Relaxed point defects in TlMg2Si2In5As2P8 (P-421m)

Each is one defect in a periodic cell, named by the atoms that it adds and removes. Nearby atoms may have rearranged, and its site needn't be the most stable one. Unless it was free, the lattice is the bulk crystal's, which may come from another functional.

One Mg vacancy (As16In40Mg15P64Si16Tl8, net moment 0.9 μB), relaxed in r2SCAN:
159
Lattice="11.7556 0 0 0 11.7556 0 0 0 28.1906" pbc="T T T"
Tl 2.932 0.007 0.271
Tl 8.832 0.015 0.274
Tl 2.924 5.862 0.274
Tl 8.824 5.871 0.271
As 4.481 1.605 1.704
As 10.405 1.589 1.712
As 1.35 4.289 1.712
As 7.274 4.273 1.704
As 10.422 7.42 1.704
As 4.522 7.461 1.654
As 1.334 10.213 1.704
As 7.234 10.173 1.654
In 5.876 0.006 3.249
In 5.88 5.872 3.249
In 2.933 8.819 3.249
In 8.823 8.815 3.249
In 0.023 0.062 3.366
In 2.877 2.916 3.366
In 8.879 2.962 3.366
In 11.732 5.816 3.366
P 7.455 1.34 4.737
P 4.3 4.538 4.737
P 1.599 7.239 4.737
P 7.456 7.239 4.719
P 4.3 10.395 4.719
P 10.157 10.394 4.737
P 1.525 1.413 4.909
P 10.23 4.464 4.909
Si 2.938 0.001 5.941
Si 8.818 5.877 5.941
Mg 5.878 2.939 5.998
Si 2.941 5.88 5.978
Mg 0 8.817 5.998
Mg 5.878 8.817 5.989
Si 8.815 11.754 5.978
P 10.21 1.393 7.025
P 1.546 4.485 7.025
P 4.279 1.326 7.19
P 7.477 4.552 7.19
P 4.285 7.224 7.202
P 10.143 7.218 7.19
P 1.613 10.416 7.19
P 7.47 10.409 7.202
In 11.73 0.06 8.577
In 8.876 2.913 8.577
In 2.879 2.964 8.577
In 0.026 5.818 8.577
In 5.877 0.005 8.674
In 5.878 5.873 8.674
In 2.934 8.817 8.674
In 8.822 8.816 8.674
P 1.335 1.604 10.105
P 7.241 1.615 10.108
P 4.514 4.263 10.108
P 10.421 4.273 10.105
P 1.324 7.453 10.108
P 7.218 7.477 10.148
P 4.538 10.157 10.148
P 10.432 10.18 10.108
Mg 2.927 0.012 11.345
Mg 8.821 0.004 11.347
Si 0 2.939 11.345
Si 5.878 2.939 11.339
Mg 2.934 5.873 11.347
Mg 8.828 5.866 11.345
Si 0 8.817 11.339
Si 5.878 8.817 11.376
P 4.541 1.598 12.587
P 10.417 1.601 12.595
P 1.338 4.277 12.595
P 7.215 4.28 12.587
P 4.533 7.472 12.602
P 10.415 7.48 12.587
P 1.341 10.154 12.587
P 7.223 10.162 12.602
In 5.877 0.004 14.072
In 2.941 2.939 14.066
In 8.814 2.939 14.066
In 0 5.88 14.066
In 5.879 5.874 14.072
In 2.935 8.818 14.072
In 8.821 8.815 14.072
In 0 11.753 14.066
P 1.601 1.338 15.554
P 7.476 1.343 15.56
P 4.279 4.535 15.56
P 10.155 4.54 15.554
P 1.596 7.218 15.56
P 7.477 7.218 15.558
P 4.279 10.416 15.558
P 10.159 10.415 15.56
Si 2.939 0 16.791
Si 8.817 0.001 16.791
Mg 0 2.939 16.784
Mg 5.878 2.939 16.794
Si 2.938 5.877 16.791
Si 8.817 5.878 16.791
Mg 0 8.817 16.794
Mg 5.878 8.817 16.789
P 4.278 1.339 18.036
P 10.158 1.341 18.033
P 1.598 4.537 18.033
P 7.478 4.539 18.036
P 4.278 7.217 18.033
P 10.156 7.216 18.036
P 1.6 10.417 18.036
P 7.477 10.416 18.033
In 0 0.002 19.511
In 5.878 -0.001 19.511
In 2.937 2.939 19.511
In 8.818 2.939 19.511
In 0 5.876 19.511
In 5.878 5.879 19.511
In 2.94 8.817 19.511
In 8.816 8.817 19.511
P 1.336 1.603 21
P 7.214 1.602 20.996
P 4.541 4.275 20.996
P 10.42 4.275 21
P 1.337 7.48 20.996
P 7.213 7.481 20.999
P 4.542 10.152 20.999
P 10.419 10.153 20.996
Mg 2.939 0 22.208
Mg 8.817 0 22.207
Si 0 2.939 22.245
Si 5.878 2.939 22.239
Mg 2.939 5.878 22.207
Mg 8.817 5.878 22.208
Si 0 8.817 22.239
Si 5.878 8.817 22.243
P 4.526 1.588 23.468
P 10.402 1.585 23.472
P 1.354 4.293 23.472
P 7.23 4.29 23.468
P 4.525 7.464 23.473
P 10.404 7.465 23.468
P 1.351 10.169 23.468
P 7.23 10.169 23.473
In 5.88 0.005 24.96
In 2.943 2.941 24.963
In 8.813 2.937 24.963
In 0.002 5.881 24.963
In 5.876 5.873 24.96
In 2.934 8.815 24.96
In 8.822 8.819 24.96
In 11.754 11.752 24.963
As 7.471 7.224 26.546
As 4.285 10.41 26.546
As 1.578 1.361 26.551
As 7.457 1.359 26.561
As 4.299 4.519 26.561
As 10.177 4.517 26.551
As 1.58 7.238 26.561
As 10.176 10.396 26.561
Tl 5.878 8.817 27.95
Tl 0 2.939 28.001
Tl 5.878 2.939 28.01
Tl 0 8.817 28.01
